Relaxed structures from a DFT study of the reaction SiH2Cl2(g) → SiHCl2* + H* (dissociative adsorption) at the two atoms of one dimer (bare Ge and bare Ge) on clean Si(001)-2×1, with its top two layers of Ge

They can include metastable forms and reference structures, such as a clean host or a free molecule. Learned potentials proposed many of the starting structures, and made any amorphous part.

A slab (Cl2Ge32H34Si81), relaxed in r2SCAN+rVV10 with the first 64 atoms held:
149
Lattice="15.3748 0 0 0 15.3748 0 0 0 27.5" pbc="T T F"
H 1.922 0.789 6
H 5.766 0.789 6
H 9.609 0.789 6
H 13.453 0.789 6
H 1.922 3.055 6
H 5.766 3.055 6
H 9.609 3.055 6
H 13.453 3.055 6
H 1.922 4.633 6
H 5.766 4.633 6
H 9.609 4.633 6
H 13.453 4.633 6
H 1.922 6.899 6
H 5.766 6.899 6
H 9.609 6.899 6
H 13.453 6.899 6
H 1.922 8.476 6
H 5.766 8.476 6
H 9.609 8.476 6
H 13.453 8.476 6
H 1.922 10.742 6
H 5.766 10.742 6
H 9.609 10.742 6
H 13.453 10.742 6
H 1.922 12.32 6
H 5.766 12.32 6
H 9.609 12.32 6
H 13.453 12.32 6
H 1.922 14.586 6
H 5.766 14.586 6
H 9.609 14.586 6
H 13.453 14.586 6
Si 1.922 1.922 6.968
Si 5.766 1.922 6.968
Si 9.609 1.922 6.968
Si 13.453 1.922 6.968
Si 1.922 5.766 6.968
Si 5.766 5.766 6.968
Si 9.609 5.766 6.968
Si 13.453 5.766 6.968
Si 1.922 9.609 6.968
Si 5.766 9.609 6.968
Si 9.609 9.609 6.968
Si 13.453 9.609 6.968
Si 1.922 13.453 6.968
Si 5.766 13.453 6.968
Si 9.609 13.453 6.968
Si 13.453 13.453 6.968
Si 0 1.922 8.327
Si 3.844 1.922 8.327
Si 7.687 1.922 8.327
Si 11.531 1.922 8.327
Si 0 5.766 8.327
Si 3.844 5.766 8.327
Si 7.687 5.766 8.327
Si 11.531 5.766 8.327
Si 0 9.609 8.327
Si 3.844 9.609 8.327
Si 7.687 9.609 8.327
Si 11.531 9.609 8.327
Si 0 13.453 8.327
Si 3.844 13.453 8.327
Si 7.687 13.453 8.327
Si 11.531 13.453 8.327
Si 3.883 0 9.687
Si 7.675 0 9.682
Si 11.569 0 9.688
Si 15.361 0 9.681
Si 3.857 3.844 9.681
Si 7.65 3.844 9.688
Si 11.545 3.842 9.68
Si 15.334 3.844 9.688
Si 3.882 7.687 9.687
Si 7.674 7.687 9.68
Si 11.57 7.687 9.686
Si 15.361 7.687 9.681
Si 3.857 11.531 9.681
Si 7.65 11.531 9.688
Si 11.545 11.532 9.679
Si 15.334 11.531 9.687
Si 1.934 0.001 10.978
Si 9.621 0.001 10.981
Si 1.909 3.844 10.977
Si 9.601 3.843 10.978
Si 1.933 7.687 10.977
Si 9.622 7.686 10.975
Si 1.909 11.531 10.977
Si 9.601 11.529 10.978
Si 5.787 0.001 11.108
Si 13.474 0.002 11.108
Si 5.744 3.844 11.107
Si 13.429 3.845 11.109
Si 5.786 7.687 11.107
Si 13.473 7.687 11.107
Si 5.744 11.531 11.107
Si 13.43 11.531 11.108
Si 1.921 1.922 12.308
Si 9.608 1.923 12.312
Si 1.919 5.766 12.307
Si 9.605 5.764 12.303
Si 1.918 9.609 12.308
Si 9.606 9.608 12.303
Si 1.921 13.453 12.307
Si 9.609 13.451 12.308
Si 5.765 1.923 12.491
Si 13.449 1.923 12.492
Si 5.767 5.766 12.491
Si 13.442 5.767 12.494
Si 5.763 9.609 12.489
Si 13.445 9.608 12.491
Si 5.764 13.453 12.49
Si 13.451 13.454 12.49
Ge 3.792 1.786 13.842
Ge 11.477 1.794 13.848
Ge 0.049 2.057 13.842
Ge 7.735 2.065 13.847
Ge 0.046 5.628 13.84
Ge 7.747 5.634 13.827
Ge 3.792 5.897 13.838
Ge 11.468 5.914 13.845
Ge 3.79 9.472 13.84
Ge 11.472 9.46 13.843
Ge 0.046 9.743 13.84
Ge 7.745 9.743 13.822
Ge 0.05 13.318 13.841
Ge 7.738 13.327 13.84
Ge 3.791 13.587 13.842
Ge 11.48 13.595 13.844
Ge 0.969 0 14.678
Ge 8.656 0.008 14.683
Ge 2.873 3.842 14.678
Ge 10.551 3.852 14.678
Ge 0.961 7.685 14.678
Ge 8.611 7.692 14.745
Ge 2.871 11.529 14.676
Ge 10.573 11.53 14.667
Ge 3.337 -0.001 15.53
Ge 11.024 0.004 15.534
Ge 0.504 3.844 15.53
Ge 8.184 3.858 15.53
Ge 3.33 7.682 15.521
Ge 0.504 11.529 15.528
Ge 8.207 11.528 15.503
Ge 11.018 7.689 15.553
H 5.565 9.869 16.611
Cl 7.155 7.54 17.248
Si 6.189 9.29 17.813
H 7.188 10.15 18.462
Cl 4.753 8.803 19.17

A slab (Cl2Ge32H34Si81), relaxed in r2SCAN+rVV10 with the first 64 atoms held:
149
Lattice="15.3748 0 0 0 15.3748 0 0 0 27.5" pbc="T T F"
H 1.922 0.789 6
H 5.766 0.789 6
H 9.609 0.789 6
H 13.453 0.789 6
H 1.922 3.055 6
H 5.766 3.055 6
H 9.609 3.055 6
H 13.453 3.055 6
H 1.922 4.633 6
H 5.766 4.633 6
H 9.609 4.633 6
H 13.453 4.633 6
H 1.922 6.899 6
H 5.766 6.899 6
H 9.609 6.899 6
H 13.453 6.899 6
H 1.922 8.476 6
H 5.766 8.476 6
H 9.609 8.476 6
H 13.453 8.476 6
H 1.922 10.742 6
H 5.766 10.742 6
H 9.609 10.742 6
H 13.453 10.742 6
H 1.922 12.32 6
H 5.766 12.32 6
H 9.609 12.32 6
H 13.453 12.32 6
H 1.922 14.586 6
H 5.766 14.586 6
H 9.609 14.586 6
H 13.453 14.586 6
Si 1.922 1.922 6.968
Si 5.766 1.922 6.968
Si 9.609 1.922 6.968
Si 13.453 1.922 6.968
Si 1.922 5.766 6.968
Si 5.766 5.766 6.968
Si 9.609 5.766 6.968
Si 13.453 5.766 6.968
Si 1.922 9.609 6.968
Si 5.766 9.609 6.968
Si 9.609 9.609 6.968
Si 13.453 9.609 6.968
Si 1.922 13.453 6.968
Si 5.766 13.453 6.968
Si 9.609 13.453 6.968
Si 13.453 13.453 6.968
Si 0 1.922 8.327
Si 3.844 1.922 8.327
Si 7.687 1.922 8.327
Si 11.531 1.922 8.327
Si 0 5.766 8.327
Si 3.844 5.766 8.327
Si 7.687 5.766 8.327
Si 11.531 5.766 8.327
Si 0 9.609 8.327
Si 3.844 9.609 8.327
Si 7.687 9.609 8.327
Si 11.531 9.609 8.327
Si 0 13.453 8.327
Si 3.844 13.453 8.327
Si 7.687 13.453 8.327
Si 11.531 13.453 8.327
Si 3.881 0 9.687
Si 7.675 0 9.682
Si 11.568 0 9.688
Si 15.36 0 9.681
Si 3.857 3.844 9.681
Si 7.649 3.843 9.688
Si 11.544 3.842 9.681
Si 15.336 3.844 9.687
Si 3.883 7.687 9.687
Si 7.675 7.688 9.681
Si 11.571 7.687 9.686
Si 15.362 7.688 9.681
Si 3.858 11.531 9.68
Si 7.652 11.531 9.688
Si 11.549 11.533 9.678
Si 15.337 11.531 9.688
Si 1.932 0 10.977
Si 9.62 0 10.982
Si 1.91 3.845 10.978
Si 9.599 3.842 10.978
Si 1.935 7.688 10.978
Si 9.622 7.688 10.976
Si 1.911 11.531 10.978
Si 9.605 11.533 10.973
Si 5.786 0.003 11.106
Si 13.472 -0.002 11.109
Si 5.745 3.845 11.109
Si 13.431 3.842 11.108
Si 5.787 7.687 11.107
Si 13.474 7.687 11.107
Si 5.745 11.531 11.106
Si 13.432 11.53 11.109
Si 1.921 1.922 12.306
Si 9.607 1.922 12.314
Si 1.92 5.766 12.31
Si 9.602 5.765 12.303
Si 1.925 9.61 12.31
Si 9.616 9.615 12.299
Si 9.607 13.449 12.309
Si 1.92 13.454 12.308
Si 5.765 1.923 12.491
Si 13.45 1.92 12.492
Si 5.767 5.767 12.494
Si 13.449 5.764 12.489
Si 5.767 9.61 12.489
Si 13.45 9.607 12.492
Si 5.761 13.455 12.487
Si 13.45 13.452 12.493
Ge 3.79 1.789 13.841
Ge 11.478 1.786 13.849
Ge 0.051 2.053 13.84
Ge 7.735 2.063 13.849
Ge 0.048 5.627 13.843
Ge 7.746 5.632 13.835
Ge 3.792 5.902 13.844
Ge 11.472 5.898 13.832
Ge 3.797 9.474 13.845
Ge 11.477 9.462 13.847
Ge 0.052 9.74 13.839
Ge 7.756 9.743 13.813
Ge 0.05 13.313 13.844
Ge 7.732 13.324 13.837
Ge 3.79 13.589 13.841
Ge 11.476 13.582 13.845
Ge 8.654 0.005 14.681
Ge 2.871 3.845 14.681
Ge 10.554 3.843 14.68
Ge 0.969 7.683 14.68
Ge 8.62 7.69 14.74
Ge 2.876 11.531 14.679
Ge 10.56 11.523 14.679
Ge 0.97 15.371 14.679
Ge 3.338 0.001 15.531
Ge 0.503 3.84 15.53
Ge 8.187 3.855 15.536
Ge 3.336 7.688 15.533
Ge 11.03 7.67 15.534
Ge 0.509 11.526 15.53
Ge 8.184 11.527 15.504
Ge 11.021 15.37 15.533
Cl 7.239 7.839 17.209
H 9.566 9.517 17.516
Si 8.475 9.036 18.375
H 7.624 10.089 18.949
Cl 9.248 7.887 19.865

A slab (Cl2Ge32H34Si81), relaxed in r2SCAN+rVV10 with the first 64 atoms held:
149
Lattice="15.3748 0 0 0 15.3748 0 0 0 27.5" pbc="T T F"
H 1.922 0.789 6
H 5.766 0.789 6
H 9.609 0.789 6
H 13.453 0.789 6
H 1.922 3.055 6
H 5.766 3.055 6
H 9.609 3.055 6
H 13.453 3.055 6
H 1.922 4.633 6
H 5.766 4.633 6
H 9.609 4.633 6
H 13.453 4.633 6
H 1.922 6.899 6
H 5.766 6.899 6
H 9.609 6.899 6
H 13.453 6.899 6
H 1.922 8.476 6
H 5.766 8.476 6
H 9.609 8.476 6
H 13.453 8.476 6
H 1.922 10.742 6
H 5.766 10.742 6
H 9.609 10.742 6
H 13.453 10.742 6
H 1.922 12.32 6
H 5.766 12.32 6
H 9.609 12.32 6
H 13.453 12.32 6
H 1.922 14.586 6
H 5.766 14.586 6
H 9.609 14.586 6
H 13.453 14.586 6
Si 1.922 1.922 6.968
Si 5.766 1.922 6.968
Si 9.609 1.922 6.968
Si 13.453 1.922 6.968
Si 1.922 5.766 6.968
Si 5.766 5.766 6.968
Si 9.609 5.766 6.968
Si 13.453 5.766 6.968
Si 1.922 9.609 6.968
Si 5.766 9.609 6.968
Si 9.609 9.609 6.968
Si 13.453 9.609 6.968
Si 1.922 13.453 6.968
Si 5.766 13.453 6.968
Si 9.609 13.453 6.968
Si 13.453 13.453 6.968
Si 0 1.922 8.327
Si 3.844 1.922 8.327
Si 7.687 1.922 8.327
Si 11.531 1.922 8.327
Si 0 5.766 8.327
Si 3.844 5.766 8.327
Si 7.687 5.766 8.327
Si 11.531 5.766 8.327
Si 0 9.609 8.327
Si 3.844 9.609 8.327
Si 7.687 9.609 8.327
Si 11.531 9.609 8.327
Si 0 13.453 8.327
Si 3.844 13.453 8.327
Si 7.687 13.453 8.327
Si 11.531 13.453 8.327
Si 3.883 0 9.687
Si 7.675 0 9.681
Si 11.57 0.001 9.687
Si 15.362 0 9.681
Si 3.857 3.844 9.681
Si 7.65 3.844 9.688
Si 11.545 3.842 9.679
Si 15.335 3.844 9.688
Si 3.882 7.688 9.687
Si 7.674 7.688 9.68
Si 11.572 7.688 9.685
Si 15.363 7.687 9.681
Si 3.857 11.531 9.681
Si 7.649 11.531 9.688
Si 11.544 11.531 9.68
Si 15.335 11.531 9.687
Si 1.934 0 10.978
Si 9.621 0.002 10.979
Si 1.909 3.844 10.978
Si 9.601 3.839 10.977
Si 1.934 7.687 10.98
Si 9.622 7.687 10.973
Si 1.909 11.531 10.977
Si 9.6 11.528 10.979
Si 5.787 0.002 11.108
Si 13.474 0 11.107
Si 5.744 3.846 11.108
Si 13.43 3.842 11.108
Si 5.787 7.689 11.107
Si 13.475 7.685 11.106
Si 5.744 11.532 11.108
Si 13.43 11.53 11.107
Si 1.92 1.922 12.307
Si 9.608 1.921 12.315
Si 1.921 5.765 12.311
Si 9.611 5.763 12.295
Si 1.918 9.61 12.308
Si 9.608 9.606 12.308
Si 1.92 13.452 12.308
Si 9.612 13.452 12.304
Si 5.765 1.925 12.492
Si 13.45 1.921 12.492
Si 5.765 5.769 12.491
Si 13.446 5.764 12.49
Si 5.765 9.611 12.492
Si 13.448 9.606 12.488
Si 5.764 13.455 12.491
Si 13.453 13.453 12.489
Ge 3.79 1.79 13.841
Ge 11.479 1.786 13.85
Ge 0.05 2.055 13.842
Ge 7.734 2.069 13.85
Ge 0.045 5.623 13.841
Ge 7.753 5.64 13.819
Ge 3.794 5.902 13.845
Ge 11.47 5.906 13.84
Ge 3.789 9.476 13.84
Ge 11.478 9.454 13.844
Ge 0.046 9.744 13.841
Ge 7.746 9.749 13.832
Ge 0.05 13.314 13.843
Ge 7.742 13.335 13.835
Ge 3.79 13.591 13.842
Ge 11.48 13.588 13.839
Ge 8.66 0.014 14.685
Ge 2.872 3.846 14.681
Ge 10.556 3.846 14.678
Ge 0.951 7.683 14.679
Ge 8.624 7.693 14.737
Ge 2.872 11.534 14.681
Ge 10.576 11.522 14.666
Ge 0.968 15.372 14.678
Ge 3.335 0.003 15.53
Ge 0.503 3.841 15.533
Ge 8.188 3.867 15.527
Ge 3.319 7.688 15.523
Ge 0.505 11.528 15.532
Ge 8.214 11.54 15.505
Ge 11.029 15.37 15.535
Ge 11.028 7.679 15.55
H 5.64 9.828 16.638
Cl 7.143 7.438 17.246
Si 6.268 9.229 17.828
H 7.325 10.046 18.441
Cl 4.842 8.819 19.221
